Relaxed structures from a DFT study of an adlayer of CHC on Cu(111)

They can include metastable forms and reference structures, such as a clean host or a free molecule. Learned potentials proposed many of the starting structures, and made any amorphous part.

A slab (C16Cu64H8), relaxed in rev-vdW-DF2 with the first 32 atoms held:
88
Lattice="10.2041 0 0 -5.102 8.837 0 0 0 25" pbc="T T F"
Cu 1.276 0.736 6
Cu 3.826 0.736 6
Cu 6.378 0.736 6
Cu 8.929 0.736 6
Cu 0 2.946 6
Cu 2.551 2.946 6
Cu 5.102 2.946 6
Cu 7.653 2.946 6
Cu -1.276 5.155 6
Cu 1.275 5.155 6
Cu 3.826 5.155 6
Cu 6.378 5.155 6
Cu -2.551 7.364 6
Cu 0 7.364 6
Cu 2.551 7.364 6
Cu 5.102 7.364 6
Cu 0 0 8.083
Cu 2.551 0 8.083
Cu 5.102 0 8.083
Cu 7.653 0 8.083
Cu -1.276 2.209 8.083
Cu 1.275 2.209 8.083
Cu 3.826 2.209 8.083
Cu 6.378 2.209 8.083
Cu -2.551 4.418 8.083
Cu 0 4.418 8.083
Cu 2.551 4.418 8.083
Cu 5.102 4.418 8.083
Cu -3.827 6.628 8.083
Cu -1.276 6.628 8.083
Cu 1.276 6.628 8.083
Cu 3.826 6.628 8.083
Cu -1.303 3.699 10.146
Cu 1.266 3.702 10.143
Cu 3.798 3.7 10.145
Cu 6.369 3.702 10.141
Cu -3.836 8.121 10.142
Cu -1.304 8.118 10.145
Cu 1.267 8.121 10.142
Cu 3.798 8.118 10.146
Cu -0.021 1.486 10.186
Cu 2.533 1.462 10.177
Cu 5.081 1.488 10.186
Cu 7.635 1.461 10.175
Cu -2.569 5.88 10.176
Cu -0.021 5.906 10.186
Cu 2.533 5.88 10.176
Cu 5.081 5.906 10.187
Cu -0.03 2.982 12.169
Cu 2.523 2.963 12.166
Cu 5.073 2.99 12.17
Cu 7.624 2.961 12.165
Cu -2.579 7.381 12.165
Cu -0.029 7.405 12.168
Cu 2.522 7.379 12.166
Cu 5.072 7.405 12.17
Cu 3.792 0.767 12.35
Cu 1.252 0.764 12.356
Cu 6.352 0.766 12.351
Cu 8.891 0.765 12.352
Cu -1.311 5.184 12.351
Cu 1.25 5.184 12.355
Cu 3.79 5.185 12.351
Cu 6.354 5.183 12.353
C 2.514 1.652 13.689
C 7.616 1.655 13.689
C -0.029 4.298 13.679
C 5.075 4.293 13.684
C -2.584 6.071 13.687
C 2.511 6.074 13.691
C -0.029 8.715 13.68
C 5.075 8.712 13.684
C 2.541 2.078 14.847
C -0.035 3.902 14.849
C -2.574 6.501 14.844
C 7.61 2.061 14.855
C 5.077 3.979 14.878
C 2.522 6.472 14.859
C -0.025 8.355 14.861
C 5.067 8.369 14.87
H 2.571 2.461 15.847
H -2.565 6.888 15.843
H 7.6 2.424 15.862
H -0.041 3.548 15.86
H 5.081 3.71 15.915
H 2.536 6.827 15.87
H -0.018 8.038 15.884
H 5.058 8.07 15.899

A slab (C18Cu64H9), relaxed in rev-vdW-DF2 with the first 32 atoms held:
91
Lattice="10.2041 0 0 -5.102 8.837 0 0 0 25" pbc="T T F"
Cu 1.276 0.736 6
Cu 3.826 0.736 6
Cu 6.378 0.736 6
Cu 8.929 0.736 6
Cu 0 2.946 6
Cu 2.551 2.946 6
Cu 5.102 2.946 6
Cu 7.653 2.946 6
Cu -1.276 5.155 6
Cu 1.275 5.155 6
Cu 3.826 5.155 6
Cu 6.378 5.155 6
Cu -2.551 7.364 6
Cu 0 7.364 6
Cu 2.551 7.364 6
Cu 5.102 7.364 6
Cu 0 0 8.083
Cu 2.551 0 8.083
Cu 5.102 0 8.083
Cu 7.653 0 8.083
Cu -1.276 2.209 8.083
Cu 1.275 2.209 8.083
Cu 3.826 2.209 8.083
Cu 6.378 2.209 8.083
Cu -2.551 4.418 8.083
Cu 0 4.418 8.083
Cu 2.551 4.418 8.083
Cu 5.102 4.418 8.083
Cu -3.827 6.628 8.083
Cu -1.276 6.628 8.083
Cu 1.276 6.628 8.083
Cu 3.826 6.628 8.083
Cu -0.034 1.473 10.137
Cu 2.514 1.472 10.104
Cu 5.122 1.472 10.135
Cu 1.245 3.734 10.121
Cu 3.841 3.706 10.124
Cu -3.85 8.095 10.139
Cu -1.254 8.082 10.134
Cu 7.628 1.505 10.199
Cu -1.306 3.706 10.174
Cu 6.401 3.705 10.188
Cu -2.559 5.877 10.178
Cu 2.548 5.916 10.225
Cu 5.103 5.864 10.204
Cu 1.293 8.09 10.174
Cu 3.797 8.094 10.166
Cu -0.003 5.901 10.255
Cu 3.714 0.804 12.08
Cu 0.007 2.944 12.134
Cu 2.521 2.946 12.064
Cu 5.105 2.946 12.143
Cu -2.56 7.402 12.134
Cu 1.211 0.73 12.193
Cu 8.925 0.732 12.207
Cu 5.09 7.364 12.192
Cu 6.407 0.729 12.302
Cu 7.659 2.942 12.449
Cu 1.293 5.149 12.423
Cu 3.823 5.11 12.39
Cu -1.277 5.176 12.385
Cu 0.041 7.378 12.358
Cu 6.367 5.183 12.471
Cu 2.623 7.372 12.886
C 4.904 0.181 13.51
C -1.017 3.617 13.669
C 6.114 3.565 13.714
C 2.597 3.984 13.678
C -2.494 6.195 13.681
C 7.782 0.464 13.785
C 4.289 6.5 13.777
C 1.016 6.484 13.904
C 1.031 0.682 14.056
C 4.138 0.725 14.327
C -0.652 3.447 14.834
C -2.417 6.653 14.823
C 5.931 3.366 14.917
C 2.617 3.656 14.866
C 7.847 0.667 14.998
C 4.594 6.536 14.971
H 3.468 1.124 15.065
C 0.822 6.464 15.12
C 0.969 0.643 15.281
H -0.32 3.284 15.839
H -2.348 7.072 15.807
H 2.611 3.416 15.91
H 5.797 3.193 15.967
H 4.862 6.571 16.007
H 7.916 0.825 16.055
H 0.672 6.449 16.181
H 0.861 0.592 16.347

A slab (C18Cu64H9), relaxed in rev-vdW-DF2 with the first 32 atoms held:
91
Lattice="10.2041 0 0 -5.102 8.837 0 0 0 25" pbc="T T F"
Cu 1.276 0.736 6
Cu 3.826 0.736 6
Cu 6.378 0.736 6
Cu 8.929 0.736 6
Cu 0 2.946 6
Cu 2.551 2.946 6
Cu 5.102 2.946 6
Cu 7.653 2.946 6
Cu -1.276 5.155 6
Cu 1.275 5.155 6
Cu 3.826 5.155 6
Cu 6.378 5.155 6
Cu -2.551 7.364 6
Cu 0 7.364 6
Cu 2.551 7.364 6
Cu 5.102 7.364 6
Cu 0 0 8.083
Cu 2.551 0 8.083
Cu 5.102 0 8.083
Cu 7.653 0 8.083
Cu -1.276 2.209 8.083
Cu 1.275 2.209 8.083
Cu 3.826 2.209 8.083
Cu 6.378 2.209 8.083
Cu -2.551 4.418 8.083
Cu 0 4.418 8.083
Cu 2.551 4.418 8.083
Cu 5.102 4.418 8.083
Cu -3.827 6.628 8.083
Cu -1.276 6.628 8.083
Cu 1.276 6.628 8.083
Cu 3.826 6.628 8.083
Cu 5.082 1.47 10.143
Cu 7.665 1.452 10.141
Cu 3.799 3.687 10.144
Cu 6.342 3.674 10.122
Cu -2.545 5.913 10.146
Cu 5.072 5.937 10.14
Cu 0.003 1.475 10.156
Cu 2.515 1.469 10.153
Cu -1.267 3.695 10.154
Cu 1.247 3.721 10.183
Cu 0.019 5.917 10.224
Cu 2.512 5.913 10.183
Cu -3.836 8.122 10.161
Cu -1.268 8.082 10.184
Cu 1.262 8.082 10.18
Cu 3.814 8.112 10.225
Cu 6.353 0.754 12.144
Cu 7.55 2.975 12.112
Cu 6.336 5.097 12.103
Cu 3.812 5.164 12.145
Cu 3.759 0.759 12.178
Cu 2.518 2.92 12.178
Cu 5.021 2.923 12.224
Cu -1.279 5.177 12.182
Cu 9.001 0.744 12.334
Cu 0.043 2.933 12.273
Cu -2.555 7.434 12.287
Cu 5.12 7.46 12.34
Cu 2.535 7.383 12.382
Cu 1.282 5.12 12.631
Cu -0.035 7.424 12.595
C -1.383 2.397 13.507
C 6.456 6.469 13.512
C 2.877 5.85 13.727
C 1.39 8.452 13.73
C 1.362 3.127 13.777
C -0.29 5.779 13.802
C -1.801 8.537 13.775
C 4.827 8.709 13.867
Cu 1.851 1.13 14.048
C 4.838 2.816 14.091
C 7.979 2.738 14.357
C 6.321 5.579 14.37
C 3.252 5.842 14.901
C 1.512 8.766 14.915
C 1.528 2.941 15.009
C -0.618 5.596 14.976
C -1.837 8.762 15.009
C 0.031 0.059 15.053
H 7.247 2.884 15.129
H 6.083 4.867 15.138
C 4.758 2.776 15.317
H 6.737 0.187 15.948
H 3.574 5.869 15.923
H 1.645 3.187 16.05
H -0.893 5.444 16.001
H -1.554 8.735 16.046
H 0.133 0.121 16.12
H 4.616 2.701 16.378

A slab (C18Cu64H9), relaxed in rev-vdW-DF2 with the first 32 atoms held:
91
Lattice="10.2041 0 0 -5.102 8.837 0 0 0 25" pbc="T T F"
Cu 1.276 0.736 6
Cu 3.826 0.736 6
Cu 6.378 0.736 6
Cu 8.929 0.736 6
Cu 0 2.946 6
Cu 2.551 2.946 6
Cu 5.102 2.946 6
Cu 7.653 2.946 6
Cu -1.276 5.155 6
Cu 1.275 5.155 6
Cu 3.826 5.155 6
Cu 6.378 5.155 6
Cu -2.551 7.364 6
Cu 0 7.364 6
Cu 2.551 7.364 6
Cu 5.102 7.364 6
Cu 0 0 8.083
Cu 2.551 0 8.083
Cu 5.102 0 8.083
Cu 7.653 0 8.083
Cu -1.276 2.209 8.083
Cu 1.275 2.209 8.083
Cu 3.826 2.209 8.083
Cu 6.378 2.209 8.083
Cu -2.551 4.418 8.083
Cu 0 4.418 8.083
Cu 2.551 4.418 8.083
Cu 5.102 4.418 8.083
Cu -3.827 6.628 8.083
Cu -1.276 6.628 8.083
Cu 1.276 6.628 8.083
Cu 3.826 6.628 8.083
Cu 5.076 1.495 10.111
Cu 7.665 1.472 10.09
Cu -1.252 3.709 10.147
Cu 3.791 3.696 10.142
Cu 6.349 3.698 10.112
Cu 0.017 1.492 10.191
Cu 2.509 1.473 10.152
Cu 1.242 3.716 10.213
Cu -2.524 5.9 10.187
Cu 2.502 5.888 10.187
Cu 5.075 5.917 10.159
Cu -3.837 8.101 10.187
Cu -1.275 8.067 10.177
Cu 1.263 8.08 10.161
Cu 3.819 8.071 10.181
Cu 0.004 5.885 10.258
Cu 3.837 0.766 12.124
Cu 6.359 0.845 12.081
Cu 7.612 2.963 12.068
Cu 6.354 5.136 12.145
Cu 8.891 0.742 12.154
Cu 2.528 2.942 12.187
Cu 5.055 2.991 12.191
Cu 3.798 5.155 12.193
Cu 2.529 7.333 12.313
Cu 1.266 0.748 12.446
Cu -0.054 2.94 12.38
Cu -1.285 5.13 12.406
Cu -2.532 7.357 12.385
Cu 0.022 7.353 12.367
Cu 5.077 7.351 12.445
Cu 1.305 5.095 12.825
C 1.351 8.383 13.542
C 2.815 0.112 13.657
C 9.964 0.151 13.703
C -1.615 3.4 13.669
C 6.435 6.361 13.665
C 1.392 3.239 13.777
C 3.008 6.004 13.78
C -0.279 6.05 13.88
C 4.915 3.129 14.054
C 6.473 0.449 14.394
C 3.236 0.265 14.807
C 8.243 3.244 14.842
C 6.465 6 14.843
C 9.668 0.256 14.896
C 1.544 2.963 14.968
C 3.197 6.043 14.996
H 6.411 1.222 15.136
C -0.348 6.165 15.104
C 4.845 3.178 15.279
H 3.615 0.403 15.799
H 9.416 0.328 15.935
H 7.954 3.155 15.869
H 6.485 5.678 15.864
H 1.672 2.717 16.002
H 3.349 6.061 16.056
H -0.39 6.246 16.172
H 4.733 3.263 16.342

A slab (C18Cu64H9), relaxed in rev-vdW-DF2 with the first 32 atoms held:
91
Lattice="10.2041 0 0 -5.102 8.837 0 0 0 25" pbc="T T F"
Cu 1.276 0.736 6
Cu 3.826 0.736 6
Cu 6.378 0.736 6
Cu 8.929 0.736 6
Cu 0 2.946 6
Cu 2.551 2.946 6
Cu 5.102 2.946 6
Cu 7.653 2.946 6
Cu -1.276 5.155 6
Cu 1.275 5.155 6
Cu 3.826 5.155 6
Cu 6.378 5.155 6
Cu -2.551 7.364 6
Cu 0 7.364 6
Cu 2.551 7.364 6
Cu 5.102 7.364 6
Cu 0 0 8.083
Cu 2.551 0 8.083
Cu 5.102 0 8.083
Cu 7.653 0 8.083
Cu -1.276 2.209 8.083
Cu 1.275 2.209 8.083
Cu 3.826 2.209 8.083
Cu 6.378 2.209 8.083
Cu -2.551 4.418 8.083
Cu 0 4.418 8.083
Cu 2.551 4.418 8.083
Cu 5.102 4.418 8.083
Cu -3.827 6.628 8.083
Cu -1.276 6.628 8.083
Cu 1.276 6.628 8.083
Cu 3.826 6.628 8.083
Cu -0.06 1.469 10.122
Cu 2.535 1.502 10.104
Cu 5.13 1.461 10.134
Cu 1.259 3.707 10.136
Cu 3.82 3.702 10.139
Cu -3.839 8.073 10.125
Cu -1.265 8.081 10.137
Cu -1.311 3.693 10.174
Cu 6.387 3.693 10.177
Cu -2.559 5.857 10.19
Cu -0.04 5.893 10.198
Cu 2.542 5.918 10.166
Cu 5.127 5.901 10.203
Cu 1.293 8.087 10.175
Cu 3.803 8.088 10.224
Cu 7.643 1.466 10.254
Cu 1.264 0.757 12.064
Cu 3.717 0.795 12.083
Cu 0.005 2.932 12.133
Cu 5.068 2.93 12.132
Cu -2.549 7.356 12.146
Cu 2.526 2.997 12.195
Cu 1.276 5.152 12.204
Cu 3.82 5.157 12.189
Cu 0.02 7.332 12.305
Cu 6.385 0.685 12.358
Cu 8.942 0.715 12.423
Cu 7.631 2.926 12.385
Cu -1.272 5.139 12.448
Cu 5.137 7.381 12.386
Cu 6.345 5.141 12.476
Cu 2.578 7.284 12.885
C 4.838 0.057 13.512
C 0.394 0.161 13.672
C -1.091 3.48 13.668
C 6.138 3.465 13.686
C -2.58 6.165 13.714
C 0.939 6.27 13.786
C 4.172 6.279 13.775
C 7.647 0.285 13.902
C 2.476 3.177 14.058
C 4.014 0.481 14.342
C -0.762 3.233 14.829
C 5.804 3.177 14.838
C 0.717 0.317 14.851
C -2.497 6.431 14.915
C 4.291 5.995 14.968
C 0.789 6.1 14.997
C 7.571 0.435 15.122
H 3.361 0.902 15.083
C 2.476 3.253 15.284
H 5.504 2.916 15.832
H -0.459 3.008 15.831
H 0.951 0.453 15.888
H 4.394 5.742 16.004
H -2.412 6.641 15.963
H 0.677 5.947 16.051
H 7.512 0.542 16.186
H 2.465 3.378 16.348

A slab (C20Cu64H10), relaxed in rev-vdW-DF2 with the first 32 atoms held:
94
Lattice="10.2041 0 0 -5.102 8.837 0 0 0 25" pbc="T T F"
Cu 1.276 0.736 6
Cu 3.826 0.736 6
Cu 6.378 0.736 6
Cu 8.929 0.736 6
Cu 0 2.946 6
Cu 2.551 2.946 6
Cu 5.102 2.946 6
Cu 7.653 2.946 6
Cu -1.276 5.155 6
Cu 1.275 5.155 6
Cu 3.826 5.155 6
Cu 6.378 5.155 6
Cu -2.551 7.364 6
Cu 0 7.364 6
Cu 2.551 7.364 6
Cu 5.102 7.364 6
Cu 0 0 8.083
Cu 2.551 0 8.083
Cu 5.102 0 8.083
Cu 7.653 0 8.083
Cu -1.276 2.209 8.083
Cu 1.275 2.209 8.083
Cu 3.826 2.209 8.083
Cu 6.378 2.209 8.083
Cu -2.551 4.418 8.083
Cu 0 4.418 8.083
Cu 2.551 4.418 8.083
Cu 5.102 4.418 8.083
Cu -3.827 6.628 8.083
Cu -1.276 6.628 8.083
Cu 1.276 6.628 8.083
Cu 3.826 6.628 8.083
Cu -0.011 1.501 10.131
Cu 5.118 1.5 10.092
Cu 7.685 1.491 10.113
Cu -1.24 3.71 10.13
Cu 6.326 3.737 10.1
Cu -1.269 8.036 10.145
Cu 2.514 1.444 10.177
Cu 3.757 3.669 10.164
Cu -2.55 5.893 10.168
Cu 0.028 5.863 10.214
Cu 2.504 5.899 10.206
Cu 5.027 5.925 10.169
Cu -3.847 8.064 10.163
Cu 1.28 8.095 10.17
Cu 1.273 3.664 10.267
Cu 3.847 8.161 10.302
Cu 7.577 3.096 12.027
Cu 4.035 0.663 12.066
Cu 6.459 0.843 12.113
Cu 5.072 2.99 12.146
Cu 1.032 0.656 12.189
Cu 3.713 5.052 12.23
Cu -1.327 5.175 12.242
Cu 6.324 5.213 12.168
Cu 2.544 7.374 12.306
Cu 8.903 1.097 12.433
Cu 2.497 2.709 12.43
Cu 0.09 7.266 12.35
Cu -2.546 7.42 12.367
Cu 1.154 4.818 12.571
Cu 4.996 7.271 12.764
C 2.564 0.896 13.356
C 1.293 8.352 13.579
C 8.504 2.688 13.653
C -3.537 6.336 13.749
C 3.427 6.295 13.75
C 10.065 0.211 13.816
C -0.229 5.843 13.762
C 3.252 0.019 13.971
C 4.904 3.128 13.997
C 1.517 3.454 13.994
C 6.5 0.224 14.589
C 8.029 3.066 14.761
H -1.364 8.379 14.807
C 3.201 5.987 14.921
C 10.038 0.239 15.05
C -0.334 5.904 14.991
C -3.5 6.079 14.955
Cu -0.238 3.099 15.12
C 4.868 3.117 15.224
C 1.741 3.167 15.199
H 6.616 0.816 15.476
H 7.28 3.346 15.48
H 2.995 5.72 15.939
H 6.702 5.862 16.006
H 9.991 0.22 16.123
H 2.269 2.949 16.11
H -0.393 5.923 16.064
H 4.821 3.119 16.296
C -0.492 3.191 16.994
C -0.678 3.28 18.202
H -0.827 3.347 19.261

A slab (C20Cu64H10), relaxed in rev-vdW-DF2 with the first 32 atoms held:
94
Lattice="10.2041 0 0 -5.102 8.837 0 0 0 25" pbc="T T F"
Cu 1.276 0.736 6
Cu 3.826 0.736 6
Cu 6.378 0.736 6
Cu 8.929 0.736 6
Cu 0 2.946 6
Cu 2.551 2.946 6
Cu 5.102 2.946 6
Cu 7.653 2.946 6
Cu -1.276 5.155 6
Cu 1.275 5.155 6
Cu 3.826 5.155 6
Cu 6.378 5.155 6
Cu -2.551 7.364 6
Cu 0 7.364 6
Cu 2.551 7.364 6
Cu 5.102 7.364 6
Cu 0 0 8.083
Cu 2.551 0 8.083
Cu 5.102 0 8.083
Cu 7.653 0 8.083
Cu -1.276 2.209 8.083
Cu 1.275 2.209 8.083
Cu 3.826 2.209 8.083
Cu 6.378 2.209 8.083
Cu -2.551 4.418 8.083
Cu 0 4.418 8.083
Cu 2.551 4.418 8.083
Cu 5.102 4.418 8.083
Cu -3.827 6.628 8.083
Cu -1.276 6.628 8.083
Cu 1.276 6.628 8.083
Cu 3.826 6.628 8.083
Cu -0.013 1.497 10.137
Cu 5.116 1.487 10.075
Cu 7.689 1.487 10.104
Cu -1.234 3.711 10.121
Cu 6.336 3.75 10.075
Cu -1.27 8.033 10.141
Cu 2.511 1.451 10.182
Cu 3.74 3.69 10.156
Cu -2.558 5.896 10.17
Cu 0.032 5.859 10.202
Cu 5.018 5.927 10.193
Cu -3.851 8.068 10.166
Cu 1.291 8.079 10.163
Cu 1.267 3.659 10.268
Cu 2.519 5.878 10.276
Cu 3.845 8.157 10.323
Cu 7.569 3.105 12
Cu 4.021 0.662 12.061
Cu 6.456 0.847 12.09
Cu 5.083 2.962 12.051
Cu 1.026 0.657 12.202
Cu -1.332 5.179 12.226
Cu 6.33 5.222 12.19
Cu 0.079 7.261 12.328
Cu 2.534 7.362 12.327
Cu 8.898 1.132 12.446
Cu 3.748 4.99 12.426
Cu -2.56 7.423 12.358
Cu 2.475 2.72 12.458
Cu 1.134 4.827 12.56
Cu 4.971 7.28 12.824
C 2.57 0.928 13.371
C 1.244 8.369 13.558
C 8.428 2.72 13.664
C -0.148 0.259 13.832
C 4.648 3.559 13.789
C -0.258 5.86 13.755
C -3.558 6.368 13.768
C 3.389 6.377 13.85
C 3.244 0.035 13.976
C 1.455 3.479 14.007
C 6.419 0.318 14.515
C 7.956 3.122 14.764
H -1.385 8.357 14.797
C 4.771 3.346 14.994
C -0.37 5.929 14.983
C -3.511 6.176 14.986
C 3.051 6.187 15.019
C 10.025 0.302 15.065
Cu -0.307 3.132 15.136
C 1.669 3.222 15.221
H 6.541 0.942 15.379
H 7.229 3.452 15.484
H 2.741 6.003 16.03
H 6.698 6.023 16.049
H 9.973 0.285 16.138
H 2.19 3.032 16.142
H 4.822 3.202 16.056
H -0.436 5.949 16.056
C -0.587 3.225 17.007
C -0.797 3.315 18.211
H -0.965 3.381 19.267

A slab (C20Cu64H10), relaxed in rev-vdW-DF2 with the first 32 atoms held:
94
Lattice="10.2041 0 0 -5.102 8.837 0 0 0 25" pbc="T T F"
Cu 1.276 0.736 6
Cu 3.826 0.736 6
Cu 6.378 0.736 6
Cu 8.929 0.736 6
Cu 0 2.946 6
Cu 2.551 2.946 6
Cu 5.102 2.946 6
Cu 7.653 2.946 6
Cu -1.276 5.155 6
Cu 1.275 5.155 6
Cu 3.826 5.155 6
Cu 6.378 5.155 6
Cu -2.551 7.364 6
Cu 0 7.364 6
Cu 2.551 7.364 6
Cu 5.102 7.364 6
Cu 0 0 8.083
Cu 2.551 0 8.083
Cu 5.102 0 8.083
Cu 7.653 0 8.083
Cu -1.276 2.209 8.083
Cu 1.275 2.209 8.083
Cu 3.826 2.209 8.083
Cu 6.378 2.209 8.083
Cu -2.551 4.418 8.083
Cu 0 4.418 8.083
Cu 2.551 4.418 8.083
Cu 5.102 4.418 8.083
Cu -3.827 6.628 8.083
Cu -1.276 6.628 8.083
Cu 1.276 6.628 8.083
Cu 3.826 6.628 8.083
Cu 5.163 1.501 10.141
Cu -1.279 3.631 10.122
Cu 1.248 3.68 10.137
Cu -2.631 5.892 10.075
Cu 0.005 5.852 10.104
Cu -1.281 8.081 10.075
Cu 2.55 1.519 10.181
Cu 7.697 1.461 10.202
Cu 3.843 3.719 10.166
Cu 6.37 3.686 10.17
Cu 5.029 5.946 10.194
Cu 1.302 8.097 10.163
Cu -3.877 8.171 10.156
Cu 0.015 1.491 10.267
Cu 2.511 5.846 10.323
Cu 3.823 8.134 10.276
Cu -1.456 5.146 12
Cu 3.989 0.603 12.06
Cu -0.057 7.239 12.09
Cu -2.575 7.372 12.052
Cu 7.605 2.982 12.228
Cu 2.496 3.201 12.201
Cu 6.296 5.162 12.192
Cu 6.507 0.719 12.327
Cu 2.546 7.379 12.327
Cu 5.047 2.923 12.357
Cu 0.916 4.981 12.447
Cu 5.206 7.513 12.428
Cu 1.433 0.914 12.453
Cu 9.142 1.02 12.557
Cu 3.833 5.308 12.825
C 3.031 1.727 13.369
C 1.029 7.992 13.556
C -0.695 4.59 13.664
C 7.551 1.709 13.755
C 5.461 4.312 13.769
C 2.252 4.415 13.832
C -3.308 7.439 13.791
C 3.824 7.13 13.852
C 0.267 1.413 14.004
C 4.141 1.589 13.976
C 0.376 7.535 14.506
H 4.823 1.437 14.797
C -1.276 4.794 14.766
C 7.437 1.768 14.984
C 5.647 4.363 14.987
C -3.067 7.438 14.997
C 3.819 7.516 15.021
Cu -0.309 3.112 15.134
C 2.198 4.42 15.065
C 0.599 1.354 15.217
H -0.113 7.118 15.366
H -1.927 5.256 15.487
H 3.823 7.875 16.032
H 1.025 0.996 16.137
H 7.389 1.812 16.057
H 5.779 4.431 16.05
H 2.186 4.475 16.138
H -2.922 7.463 16.06
C -0.52 3.299 17.008
C -0.693 3.424 18.215
H -0.825 3.526 19.273

A slab (C20Cu64H10), relaxed in rev-vdW-DF2 with the first 32 atoms held:
94
Lattice="10.2041 0 0 -5.102 8.837 0 0 0 25" pbc="T T F"
Cu 1.276 0.736 6
Cu 3.826 0.736 6
Cu 6.378 0.736 6
Cu 8.929 0.736 6
Cu 0 2.946 6
Cu 2.551 2.946 6
Cu 5.102 2.946 6
Cu 7.653 2.946 6
Cu -1.276 5.155 6
Cu 1.275 5.155 6
Cu 3.826 5.155 6
Cu 6.378 5.155 6
Cu -2.551 7.364 6
Cu 0 7.364 6
Cu 2.551 7.364 6
Cu 5.102 7.364 6
Cu 0 0 8.083
Cu 2.551 0 8.083
Cu 5.102 0 8.083
Cu 7.653 0 8.083
Cu -1.276 2.209 8.083
Cu 1.275 2.209 8.083
Cu 3.826 2.209 8.083
Cu 6.378 2.209 8.083
Cu -2.551 4.418 8.083
Cu 0 4.418 8.083
Cu 2.551 4.418 8.083
Cu 5.102 4.418 8.083
Cu -3.827 6.628 8.083
Cu -1.276 6.628 8.083
Cu 1.276 6.628 8.083
Cu 3.826 6.628 8.083
Cu 0.001 1.496 10.135
Cu 5.079 1.494 10.081
Cu 7.677 1.523 10.091
Cu 6.376 3.725 10.12
Cu 2.517 1.47 10.17
Cu -1.224 3.721 10.158
Cu 1.264 3.659 10.161
Cu 3.767 3.716 10.163
Cu -2.559 5.857 10.234
Cu -0.008 5.878 10.234
Cu 2.532 5.886 10.204
Cu 5.091 5.907 10.239
Cu -1.292 8.05 10.153
Cu -3.862 8.095 10.192
Cu 1.254 8.086 10.163
Cu 3.821 8.091 10.179
Cu 3.906 0.681 12.09
Cu 8.902 0.843 12.126
Cu 6.421 0.926 12.052
Cu 5.083 2.975 12.072
Cu 7.711 3.057 12.101
Cu 1.248 4.992 12.234
Cu -2.589 7.362 12.233
Cu 1.166 0.782 12.267
Cu 2.496 2.881 12.345
Cu 2.504 7.358 12.25
Cu 3.792 5.147 12.424
Cu 0.019 7.298 12.393
Cu 6.337 5.155 12.512
Cu -1.226 5.173 12.563
Cu 4.99 7.483 12.749
C 2.652 1.26 13.512
C 1.271 8.406 13.479
C -0.222 0.644 13.732
C 5.007 4.024 13.703
C -1.954 3.784 13.801
C 1.506 3.921 13.818
C 3.46 6.598 13.834
C -3.625 6.712 13.793
C -0.484 6.382 14.066
C 6.565 0.583 14.19
C 3.365 0.623 14.313
C 4.904 3.564 14.842
C -0.344 0.872 14.938
H 6.789 1.316 14.944
C 7.98 3.592 15.015
C 1.736 3.717 15.036
C 3.179 6.518 15.03
C -3.5 6.819 15.014
H 3.875 0.051 15.068
Cu -0.243 3.773 15.088
C -0.345 6.43 15.289
H 4.791 3.206 15.848
H 2.289 3.507 15.934
H 7.403 3.477 15.915
H -0.425 1.032 15.999
H 2.931 6.439 16.07
H -3.409 6.908 16.079
H -0.245 6.439 16.358
C -0.256 3.641 16.979
C -0.274 3.535 18.199
H -0.287 3.444 19.267

A slab (C20Cu64H10), relaxed in rev-vdW-DF2 with the first 32 atoms held:
94
Lattice="10.2041 0 0 -5.102 8.837 0 0 0 25" pbc="T T F"
Cu 1.276 0.736 6
Cu 3.826 0.736 6
Cu 6.378 0.736 6
Cu 8.929 0.736 6
Cu 0 2.946 6
Cu 2.551 2.946 6
Cu 5.102 2.946 6
Cu 7.653 2.946 6
Cu -1.276 5.155 6
Cu 1.275 5.155 6
Cu 3.826 5.155 6
Cu 6.378 5.155 6
Cu -2.551 7.364 6
Cu 0 7.364 6
Cu 2.551 7.364 6
Cu 5.102 7.364 6
Cu 0 0 8.083
Cu 2.551 0 8.083
Cu 5.102 0 8.083
Cu 7.653 0 8.083
Cu -1.276 2.209 8.083
Cu 1.275 2.209 8.083
Cu 3.826 2.209 8.083
Cu 6.378 2.209 8.083
Cu -2.551 4.418 8.083
Cu 0 4.418 8.083
Cu 2.551 4.418 8.083
Cu 5.102 4.418 8.083
Cu -3.827 6.628 8.083
Cu -1.276 6.628 8.083
Cu 1.276 6.628 8.083
Cu 3.826 6.628 8.083
Cu 1.254 3.672 10.134
Cu -0.033 5.849 10.09
Cu -2.591 5.875 10.12
Cu -1.308 8.114 10.082
Cu 0.013 1.495 10.161
Cu 2.534 1.506 10.171
Cu 5.136 1.516 10.154
Cu 7.659 1.489 10.233
Cu -1.284 3.62 10.158
Cu 3.812 3.717 10.192
Cu 6.402 3.708 10.235
Cu 2.557 5.903 10.179
Cu 5.083 5.894 10.24
Cu -3.887 8.137 10.163
Cu 1.275 8.13 10.162
Cu 3.82 8.122 10.204
Cu 3.91 0.701 12.092
Cu -1.345 5.055 12.098
Cu 1.167 5.13 12.122
Cu -0.146 7.237 12.052
Cu -2.59 7.371 12.073
Cu 9.053 0.846 12.233
Cu 5.082 2.987 12.235
Cu 2.525 7.415 12.248
Cu 1.299 0.822 12.348
Cu 2.454 3.024 12.268
Cu 6.44 0.762 12.395
Cu 5.087 7.403 12.421
Cu 6.358 5.196 12.521
Cu 7.66 2.899 12.562
Cu 3.663 5.202 12.746
C 2.781 1.499 13.514
C 1 7.963 13.48
C 1.873 4.296 13.731
C -3.539 6.923 13.705
C -0.102 1.17 13.818
C -1.722 4.236 13.798
C 5.121 4.211 13.795
C 3.663 6.97 13.831
C 6.976 1.657 14.068
C 0.218 7.29 14.191
C 3.687 1.202 14.318
C -3.204 7.244 14.849
C 1.613 4.294 14.937
H -0.306 6.732 14.945
C 0.192 1.08 15.036
C 5.082 4.052 15.015
C -1.69 4.566 15.012
C 3.588 7.261 15.024
H 4.437 1.049 15.074
Cu -0.854 2.762 15.086
C 7.003 1.519 15.292
H 0.656 0.715 15.934
H -1.88 5.126 15.911
H -2.961 7.52 15.857
H 1.43 4.288 15.996
H 5.041 3.931 16.081
H 3.528 7.525 16.062
H 7.041 1.434 16.362
C -0.736 2.857 16.975
C -0.64 2.95 18.193
H -0.556 3.024 19.258
